Relaxed structures: P63/mmc Lu(0001) on P63/mcm Sc5Ge3(0001)

16 cells of Lu(0001) on 3 of Sc5Ge3(0001), with [1-210] along [1-100]; the film is strained by −1.9% and −1.9% in the plane and +1.3% along its normal. The learned potential PET-MAD placed the film on the substrate, for up to three pairs of terminations. DFT then relaxed up to 6 Å on each side of the interface, with the rest of the substrate held and the rest of the film rigid, and the same atoms of each slab alone.

The interface (Ge36Lu80Sc60), relaxed in r2SCAN+rVV10:
176
Lattice="0 13.7285 0 -11.8892 -6.8643 0 0 0 38.4" pbc="T T F"
Sc -7.921 -4.574 7.454
Sc -3.965 -2.283 7.453
Sc -11.884 2.29 7.454
Sc -3.958 2.29 7.454
Sc -7.928 4.581 7.453
Sc -0.002 4.581 7.453
Ge -10.304 -4.122 8.728
Ge -6.341 -2.742 8.734
Ge -11.089 0 8.732
Ge -3.163 0.001 8.732
Ge -6.341 2.742 8.728
Ge -10.304 4.123 8.734
Ge -2.378 4.123 8.734
Ge -7.126 6.865 8.732
Ge -2.378 9.607 8.728
Sc -8.889 -1.669 9.091
Sc -6 0.001 9.086
Sc -8.886 1.669 9.09
Sc -0.96 1.669 9.09
Sc -4.926 5.195 9.091
Sc -9.963 6.865 9.086
Sc -2.036 6.865 9.086
Sc -4.923 8.533 9.09
Sc -0.963 12.059 9.091
Sc -7.926 -4.576 10.345
Sc -11.888 -2.289 10.343
Sc -3.962 -2.289 10.343
Sc -3.963 2.288 10.345
Sc -7.925 4.576 10.343
Sc 0 9.152 10.345
Ge -9.477 -2.689 11.817
Ge -4.819 0 11.816
Ge -9.478 2.69 11.815
Ge -1.552 2.69 11.815
Ge -5.514 4.175 11.817
Ge -8.782 6.865 11.816
Ge -0.856 6.865 11.816
Ge -5.515 9.554 11.815
Ge -1.551 11.039 11.817
Sc -10.928 -5.201 11.882
Sc -6.965 -1.659 11.883
Sc -9.841 0.001 11.885
Sc -1.915 0.001 11.885
Sc -6.965 1.663 11.882
Sc -10.929 5.205 11.883
Sc -3.002 5.205 11.883
Sc -5.878 6.865 11.885
Sc -3.002 8.527 11.882
Sc -7.921 -4.561 13.33
Sc -11.863 -2.295 13.279
Sc -3.979 -2.283 13.33
Sc -11.885 2.313 13.331
Sc -3.969 2.261 13.28
Sc -7.949 4.587 13.331
Sc -4.94 8.56 14.648
Sc -8.915 -1.652 14.721
Sc -6.001 0.032 14.72
Sc -0.951 1.65 14.728
Sc -8.903 1.692 14.734
Ge -2.388 4.137 14.678
Sc -4.913 5.187 14.69
Sc -2.035 6.849 14.688
Sc -9.938 6.863 14.733
Sc -0.973 12.039 14.732
Ge -10.297 -4.184 14.775
Ge -6.388 -2.663 14.801
Ge -11.071 0.019 14.763
Ge -3.116 -0.038 14.777
Ge -6.368 2.733 14.765
Ge -7.065 6.892 14.768
Ge -2.435 9.565 14.766
Ge -10.327 4.161 14.853
Sc -11.852 -2.347 16.214
Sc -3.929 2.227 16.217
Sc -7.889 4.7 16.38
Sc -0.126 9.186 16.378
Sc -7.872 -4.5 16.453
Sc -4.052 -2.297 16.455
Sc -2.926 5.071 17.346
Ge -9.523 2.766 17.411
Sc -5.744 6.849 17.395
Sc -3.058 8.399 17.394
Sc -10.91 -5.242 17.489
Sc -7.062 -1.496 17.458
Sc -1.893 -0.036 17.489
Sc -9.922 0.086 17.459
Sc -7.004 1.77 17.46
Ge -5.402 4.144 17.52
Ge -0.883 6.752 17.517
Sc -10.932 5.208 17.583
Ge -1.525 2.643 17.659
Ge -9.549 -2.608 17.82
Ge -4.853 0.102 17.825
Ge -8.59 7.005 17.897
Ge -1.768 10.943 17.903
Ge -5.568 9.646 17.952
Lu -3.712 2.601 19.613
Lu -0.389 4.522 19.608
Lu -6.671 4.524 19.991
Lu -0.578 8.048 19.985
Lu -3.618 6.271 20.1
Lu -9.434 -4.22 20.167
Lu -3.506 -0.801 20.169
Lu -9.484 2.705 20.206
Lu -6.554 7.933 20.171
Lu -3.588 9.644 20.167
Lu -6.511 -2.439 20.341
Lu -0.616 1.081 20.301
Lu -9.359 -0.732 20.355
Lu -6.566 0.882 20.358
Lu -9.632 6.204 20.385
Lu -0.548 11.453 20.389
Lu -2.536 4.407 22.602
Lu -11.528 -0.667 22.817
Lu -5.535 2.791 22.817
Lu -11.464 -4.059 22.878
Lu -2.63 1.037 22.876
Lu -11.478 2.749 22.913
Lu -8.523 4.457 22.912
Lu -5.544 6.182 22.86
Lu -2.571 7.901 22.859
Lu -5.534 9.599 22.934
Lu -8.513 -2.4 22.98
Lu -5.547 -0.686 22.98
Lu -8.525 1.049 23.018
Lu -8.513 7.897 22.966
Lu -2.574 11.325 22.968
Lu -11.51 6.219 23.073
Lu -9.509 -4.109 25.649
Lu -6.536 -2.393 25.649
Lu -9.509 -0.677 25.649
Lu -3.564 -0.677 25.649
Lu -6.536 1.04 25.649
Lu -0.592 1.04 25.649
Lu -9.509 2.756 25.649
Lu -3.564 2.756 25.649
Lu -6.536 4.472 25.649
Lu -0.592 4.472 25.649
Lu -9.509 6.188 25.649
Lu -3.564 6.188 25.649
Lu -6.536 7.904 25.649
Lu -0.592 7.904 25.649
Lu -3.564 9.62 25.649
Lu -0.592 11.336 25.649
Lu -11.488 -4.109 28.4
Lu -8.516 -2.393 28.4
Lu -11.488 -0.677 28.4
Lu -5.543 -0.677 28.4
Lu -8.516 1.039 28.4
Lu -2.571 1.039 28.4
Lu -11.488 2.755 28.4
Lu -5.543 2.755 28.4
Lu -8.516 4.471 28.4
Lu -2.571 4.471 28.4
Lu -11.488 6.187 28.4
Lu -5.543 6.187 28.4
Lu -8.516 7.903 28.4
Lu -2.571 7.903 28.4
Lu -5.543 9.619 28.4
Lu -2.571 11.335 28.4
Lu -9.503 -4.123 31.061
Lu -6.531 -2.407 31.061
Lu -9.503 -0.691 31.061
Lu -3.559 -0.691 31.061
Lu -6.531 1.025 31.061
Lu -0.586 1.025 31.061
Lu -9.503 2.741 31.061
Lu -3.559 2.741 31.061
Lu -6.531 4.457 31.061
Lu -0.586 4.457 31.061
Lu -9.503 6.173 31.061
Lu -3.559 6.173 31.061
Lu -6.531 7.889 31.061
Lu -0.586 7.889 31.061
Lu -3.559 9.605 31.061
Lu -0.586 11.321 31.061

The strained slab of P63/mmc Lu(0001) alone (Lu80), relaxed in r2SCAN+rVV10:
80
Lattice="0 13.7285 0 -11.8892 -6.8643 0 0 0 24" pbc="T T F"
Lu -9.524 -4.073 6.479
Lu -6.552 -2.357 6.479
Lu -9.524 -0.641 6.479
Lu -3.579 -0.641 6.479
Lu -6.552 1.075 6.479
Lu -0.607 1.075 6.479
Lu -9.524 2.791 6.479
Lu -3.579 2.791 6.479
Lu -6.552 4.507 6.479
Lu -0.607 4.507 6.479
Lu -9.524 6.223 6.479
Lu -3.579 6.223 6.479
Lu -6.552 7.939 6.479
Lu -0.607 7.939 6.479
Lu -3.579 9.655 6.479
Lu -0.607 11.371 6.479
Lu -11.505 -4.071 9.23
Lu -8.532 -2.355 9.23
Lu -11.505 -0.639 9.23
Lu -5.56 -0.639 9.23
Lu -8.532 1.077 9.23
Lu -2.588 1.077 9.23
Lu -11.505 2.793 9.23
Lu -5.56 2.794 9.23
Lu -8.532 4.51 9.23
Lu -2.588 4.51 9.23
Lu -11.505 6.226 9.23
Lu -5.56 6.226 9.23
Lu -8.532 7.942 9.23
Lu -2.588 7.942 9.23
Lu -5.56 9.658 9.23
Lu -2.588 11.374 9.23
Lu -9.524 -4.076 12.005
Lu -6.552 -2.36 12.005
Lu -9.524 -0.644 12.005
Lu -3.58 -0.644 12.005
Lu -6.552 1.072 12.005
Lu -0.607 1.072 12.005
Lu -9.524 2.788 12.005
Lu -3.58 2.788 12.005
Lu -6.552 4.504 12.005
Lu -0.607 4.504 12.005
Lu -9.524 6.221 12.005
Lu -3.58 6.221 12.005
Lu -6.552 7.937 12.005
Lu -0.607 7.937 12.005
Lu -3.58 9.653 12.005
Lu -0.607 11.369 12.005
Lu -11.504 -4.076 14.756
Lu -8.531 -2.36 14.756
Lu -11.504 -0.644 14.756
Lu -5.559 -0.644 14.756
Lu -8.531 1.072 14.756
Lu -2.587 1.072 14.756
Lu -11.504 2.788 14.756
Lu -5.559 2.788 14.756
Lu -8.531 4.504 14.756
Lu -2.587 4.504 14.756
Lu -11.504 6.22 14.756
Lu -5.559 6.22 14.756
Lu -8.531 7.936 14.756
Lu -2.587 7.936 14.756
Lu -5.559 9.652 14.756
Lu -2.587 11.368 14.756
Lu -9.519 -4.091 17.417
Lu -6.546 -2.374 17.417
Lu -9.519 -0.658 17.417
Lu -3.574 -0.658 17.417
Lu -6.546 1.058 17.417
Lu -0.602 1.058 17.417
Lu -9.519 2.774 17.417
Lu -3.574 2.774 17.417
Lu -6.546 4.49 17.417
Lu -0.602 4.49 17.417
Lu -9.519 6.206 17.417
Lu -3.574 6.206 17.417
Lu -6.546 7.922 17.417
Lu -0.602 7.922 17.417
Lu -3.574 9.638 17.417
Lu -0.602 11.354 17.417

The interface (Ge36Lu80Sc60), relaxed in r2SCAN+rVV10:
176
Lattice="0 13.7285 0 -11.8892 -6.8643 0 0 0 38.4" pbc="T T F"
Sc -3.963 -2.283 7.282
Sc -7.926 4.581 7.282
Sc 0.001 4.581 7.282
Ge -10.421 -4.142 8.599
Ge -6.297 -2.635 8.607
Ge -11.016 -0.094 8.603
Ge -3.09 -0.094 8.603
Ge -6.458 2.722 8.599
Ge -10.26 4.229 8.607
Ge -2.334 4.229 8.607
Ge -7.053 6.77 8.603
Ge -2.495 9.586 8.599
Sc -8.872 -1.731 8.834
Sc -5.957 0.044 8.829
Sc -8.949 1.685 8.836
Sc -1.023 1.685 8.836
Sc -4.909 5.134 8.834
Sc -9.92 6.908 8.829
Sc -1.994 6.908 8.829
Sc -4.986 8.549 8.836
Sc -0.946 11.998 8.834
Sc -7.929 -4.576 9.925
Sc -3.966 2.288 9.925
Sc -0.003 9.152 9.925
Sc -11.887 -2.288 10.16
Sc -7.924 4.576 10.16
Sc -3.961 11.44 10.16
Sc -10.928 -5.192 11.594
Ge -9.451 -2.699 11.557
Sc -6.958 -1.664 11.593
Sc -9.852 -0.004 11.595
Ge -4.825 0.028 11.556
Sc -1.925 -0.004 11.595
Sc -6.965 1.673 11.594
Ge -9.499 2.673 11.556
Ge -1.573 2.673 11.556
Ge -5.488 4.165 11.557
Sc -10.921 5.2 11.593
Sc -2.995 5.2 11.593
Ge -8.788 6.892 11.556
Sc -5.889 6.86 11.595
Ge -0.862 6.892 11.556
Sc -3.002 8.537 11.594
Ge -5.536 9.537 11.556
Ge -1.525 11.029 11.557
Sc -7.926 -4.576 13.009
Sc -3.963 -2.288 13.009
Sc -3.963 2.288 13.009
Sc -7.926 4.576 13.009
Sc 0 4.576 13.009
Sc 0 9.152 13.009
Sc -6.02 -0.005 14.438
Sc -8.904 1.666 14.424
Sc -4.916 5.185 14.422
Sc -9.957 6.878 14.425
Sc -4.91 8.516 14.437
Sc -0.956 12.082 14.437
Ge -10.335 -4.165 14.495
Ge -6.363 -2.713 14.479
Sc -8.885 -1.675 14.477
Ge -11.042 -0.003 14.497
Ge -3.131 0.004 14.482
Sc -0.971 1.669 14.477
Ge -6.413 2.709 14.5
Ge -10.3 4.2 14.501
Ge -2.402 4.168 14.494
Ge -7.065 6.821 14.502
Sc -2.032 6.871 14.477
Ge -2.394 9.574 14.48
Sc -3.963 -2.289 15.928
Sc -4.06 2.288 15.934
Sc -11.841 2.374 15.935
Sc -7.875 9.073 15.933
Sc -0.001 4.574 16.06
Sc -7.926 4.574 16.213
Sc -7.021 1.569 17.218
Sc -10.981 5.295 17.223
Sc -5.776 6.864 17.218
Sc -10.957 -5.167 17.306
Ge -9.475 -2.79 17.261
Sc -6.987 -1.772 17.305
Sc -9.862 -0.041 17.305
Sc -2.005 0.073 17.304
Ge -1.645 2.738 17.265
Sc -2.962 5.208 17.305
Ge -0.77 6.917 17.262
Sc -2.897 8.563 17.304
Ge -4.851 -0.023 17.496
Ge -5.48 9.538 17.498
Ge -1.556 11.077 17.499
Ge -9.485 2.754 17.72
Ge -5.569 4.136 17.718
Ge -8.723 6.841 17.713
Sc -0.046 9.168 18.849
Sc -7.885 -4.546 18.852
Sc -3.961 2.236 18.856
Lu -3.965 -2.288 18.975
Lu -9.749 -2.243 20.079
Lu -6.77 -0.288 20.123
Lu -1.033 2.699 20.081
Lu -6.953 2.921 20.14
Lu -6.984 6.25 20.138
Lu -1.114 6.405 20.078
Lu -4.291 8.011 20.123
Lu -0.831 12.879 20.121
Lu -9.862 4.551 20.155
Lu -4.066 4.833 20.348
Lu -10.081 7.794 20.345
Lu -9.641 1.097 20.351
Lu -6.247 -3.243 20.864
Lu -3.652 0.158 20.866
Lu -1.991 9.947 20.858
Lu -4.922 2.712 22.817
Lu -11.043 2.896 22.826
Lu -7.821 8.111 22.818
Lu -7.927 4.577 22.918
Lu -10.862 -3.968 22.967
Lu -10.955 -0.56 22.966
Lu -1.973 4.524 22.968
Lu -8.096 -2.16 23.12
Lu -7.922 1.164 23.07
Lu -1.795 1.222 23.121
Lu -10.89 6.273 23.069
Lu -4.978 6.292 23.07
Lu -2.008 7.805 23.119
Lu -5.205 -0.8 23.207
Lu -4.633 9.625 23.205
Lu -2.056 11.763 23.206
Lu -9.914 -5.724 25.791
Lu -6.942 -4.008 25.791
Lu -9.914 -2.292 25.791
Lu -3.969 -2.292 25.791
Lu -6.942 -0.576 25.791
Lu -0.997 -0.576 25.791
Lu -9.914 1.14 25.791
Lu -3.969 1.14 25.791
Lu -6.942 2.856 25.791
Lu -0.997 2.856 25.791
Lu -9.914 4.572 25.791
Lu -3.969 4.572 25.791
Lu -6.942 6.288 25.791
Lu -0.997 6.288 25.791
Lu -3.969 8.005 25.791
Lu -0.997 9.721 25.791
Lu -10.904 -4.01 28.541
Lu -7.931 -2.294 28.541
Lu -10.904 -0.578 28.541
Lu -4.959 -0.578 28.541
Lu -7.931 1.138 28.541
Lu -1.987 1.138 28.541
Lu -10.904 2.854 28.541
Lu -4.959 2.854 28.541
Lu -7.931 4.57 28.541
Lu -1.987 4.57 28.541
Lu -10.904 6.286 28.541
Lu -4.959 6.286 28.541
Lu -7.931 8.002 28.541
Lu -1.987 8.002 28.541
Lu -4.959 9.718 28.541
Lu -1.987 11.434 28.541
Lu -9.924 -2.304 31.203
Lu -6.951 -0.588 31.203
Lu -9.924 1.128 31.203
Lu -3.979 1.128 31.203
Lu -6.951 2.844 31.203
Lu -1.007 2.844 31.203
Lu -9.924 4.56 31.203
Lu -3.979 4.56 31.203
Lu -6.951 6.276 31.203
Lu -1.007 6.276 31.203
Lu -9.924 7.992 31.203
Lu -3.979 7.992 31.203
Lu -6.951 9.709 31.203
Lu -1.007 9.709 31.203
Lu -3.979 11.425 31.203
Lu -1.007 13.141 31.203

The interface (Ge36Lu80Sc60), relaxed in r2SCAN+rVV10:
176
Lattice="0 13.7285 0 -11.8892 -6.8643 0 0 0 36" pbc="T T F"
Ge -10.392 -4.272 6.516
Ge -6.428 -2.596 6.518
Sc -8.968 -1.804 6.522
Ge -10.921 0.001 6.525
Sc -5.84 0 6.511
Ge -2.995 0.001 6.525
Sc -8.969 1.807 6.515
Sc -1.043 1.807 6.515
Ge -6.429 2.592 6.516
Ge -10.391 4.269 6.518
Ge -2.465 4.269 6.518
Sc -5.005 5.061 6.522
Sc -9.803 6.864 6.511
Ge -6.958 6.865 6.525
Sc -1.877 6.864 6.511
Sc -5.006 8.671 6.515
Ge -2.466 9.457 6.516
Sc -1.042 11.925 6.522
Sc -7.928 -4.573 7.705
Sc -3.965 2.291 7.705
Sc -7.927 4.574 7.704
Sc -0.001 4.574 7.704
Sc -0.002 9.155 7.705
Sc -3.964 11.438 7.704
Sc -10.918 -5.183 9.32
Ge -9.474 -2.683 9.308
Sc -6.955 -1.678 9.323
Sc -9.863 0.002 9.324
Ge -4.825 0.001 9.302
Sc -1.937 0.002 9.324
Sc -6.954 1.681 9.32
Ge -9.475 2.685 9.304
Ge -1.549 2.685 9.304
Ge -5.511 4.181 9.308
Sc -10.918 5.186 9.323
Sc -2.992 5.186 9.323
Ge -8.788 6.865 9.302
Sc -5.9 6.866 9.324
Ge -0.862 6.865 9.302
Sc -2.991 8.545 9.32
Ge -5.512 9.55 9.304
Ge -1.548 11.045 9.308
Sc -7.926 -4.576 10.748
Sc -3.963 -2.288 10.748
Sc -3.963 2.288 10.748
Sc -7.926 4.576 10.748
Sc 0 4.576 10.748
Sc 0 9.152 10.748
Sc -8.877 -1.653 12.237
Ge -11.042 -0.01 12.219
Sc -6.02 0.002 12.243
Sc -8.886 1.671 12.22
Sc -0.952 1.652 12.226
Ge -6.358 2.701 12.225
Ge -10.327 4.174 12.217
Ge -2.402 4.161 12.228
Sc -4.916 5.214 12.19
Sc -9.959 6.87 12.214
Ge -7.069 6.899 12.248
Sc -2.049 6.867 12.188
Sc -4.911 8.513 12.162
Ge -2.435 9.572 12.24
Sc -0.965 12.062 12.21
Ge -10.308 -4.158 12.262
Ge -6.365 -2.708 12.271
Ge -3.133 -0.01 12.255
Sc -0.032 9.112 13.636
Sc -11.845 -2.265 13.695
Sc -4.012 2.27 13.699
Sc -7.857 4.596 13.656
Sc -7.871 -4.505 13.791
Sc -4.053 -2.291 13.767
Ge -1.546 2.663 15.015
Ge -9.515 2.762 15.035
Sc -10.931 5.207 15.041
Sc -2.984 5.185 14.95
Sc -10.905 -5.212 15.109
Sc -9.863 0.048 15.117
Sc -1.917 -0.028 15.089
Sc -6.995 1.709 15.125
Ge -8.723 6.854 15.139
Ge -1.567 10.984 15.095
Sc -5.865 6.857 15.193
Sc -2.994 8.517 15.152
Sc -7 -1.606 15.346
Ge -4.801 0.058 15.334
Ge -5.497 4.131 15.327
Ge -0.81 6.835 15.271
Ge -9.546 -2.684 15.366
Ge -5.526 9.607 15.785
Sc -11.858 2.356 16.418
Sc -8.004 4.586 16.458
Sc -3.765 -2.164 16.647
Sc -0.166 4.382 16.649
Sc -8.107 -4.67 16.693
Sc -3.727 2.308 16.669
Lu -9.356 -1.005 18.234
Lu -6.434 0.669 18.221
Lu -0.756 1.187 18.218
Lu -3.413 5.709 18.222
Lu -9.371 2.424 18.255
Lu -9.714 6.348 18.264
Lu -0.759 11.467 18.289
Lu -0.517 7.304 18.519
Lu -3.474 9.115 18.513
Lu -6.151 3.954 18.596
Lu -6.386 7.391 18.644
Lu -6.375 -2.734 18.759
Lu -9.848 -4.042 18.948
Lu -3.572 -0.415 18.955
Lu -3.475 2.647 19.489
Lu -0.682 4.301 19.457
Lu -11.464 2.561 21.03
Lu -8.487 4.295 21.029
Lu -8.458 0.813 21.159
Lu -11.473 5.986 21.222
Lu -5.42 5.839 21.319
Lu -2.478 7.556 21.256
Lu -8.454 7.656 21.3
Lu -2.549 11.048 21.25
Lu -8.459 -2.606 21.442
Lu -5.449 9.274 21.403
Lu -5.513 -0.911 21.453
Lu -11.473 -4.415 21.617
Lu -11.299 -0.842 21.553
Lu -2.438 0.775 21.635
Lu -5.61 2.425 21.577
Lu -2.563 4.314 21.759
Lu -9.453 -4.347 24.16
Lu -6.481 -2.631 24.16
Lu -9.453 -0.915 24.16
Lu -3.508 -0.915 24.16
Lu -6.481 0.801 24.16
Lu -0.536 0.801 24.16
Lu -9.453 2.517 24.16
Lu -3.508 2.517 24.16
Lu -6.481 4.233 24.16
Lu -0.536 4.233 24.16
Lu -9.453 5.949 24.16
Lu -3.508 5.949 24.16
Lu -6.481 7.665 24.16
Lu -0.536 7.665 24.16
Lu -3.508 9.381 24.16
Lu -0.536 11.097 24.16
Lu -11.432 -4.348 26.911
Lu -8.46 -2.632 26.911
Lu -11.432 -0.915 26.911
Lu -5.488 -0.915 26.911
Lu -8.46 0.8 26.911
Lu -2.515 0.8 26.911
Lu -11.432 2.517 26.911
Lu -5.488 2.517 26.911
Lu -8.46 4.233 26.911
Lu -2.515 4.233 26.911
Lu -11.432 5.949 26.911
Lu -5.488 5.949 26.911
Lu -8.46 7.665 26.911
Lu -2.515 7.665 26.911
Lu -5.488 9.381 26.911
Lu -2.515 11.097 26.911
Lu -9.447 -4.362 29.572
Lu -6.475 -2.646 29.572
Lu -9.447 -0.93 29.572
Lu -3.503 -0.93 29.572
Lu -6.475 0.786 29.572
Lu -0.53 0.786 29.572
Lu -9.447 2.502 29.572
Lu -3.503 2.502 29.572
Lu -6.475 4.219 29.572
Lu -0.53 4.218 29.572
Lu -9.447 5.935 29.572
Lu -3.503 5.934 29.572
Lu -6.475 7.651 29.572
Lu -0.53 7.651 29.572
Lu -3.503 9.367 29.572
Lu -0.53 11.083 29.572
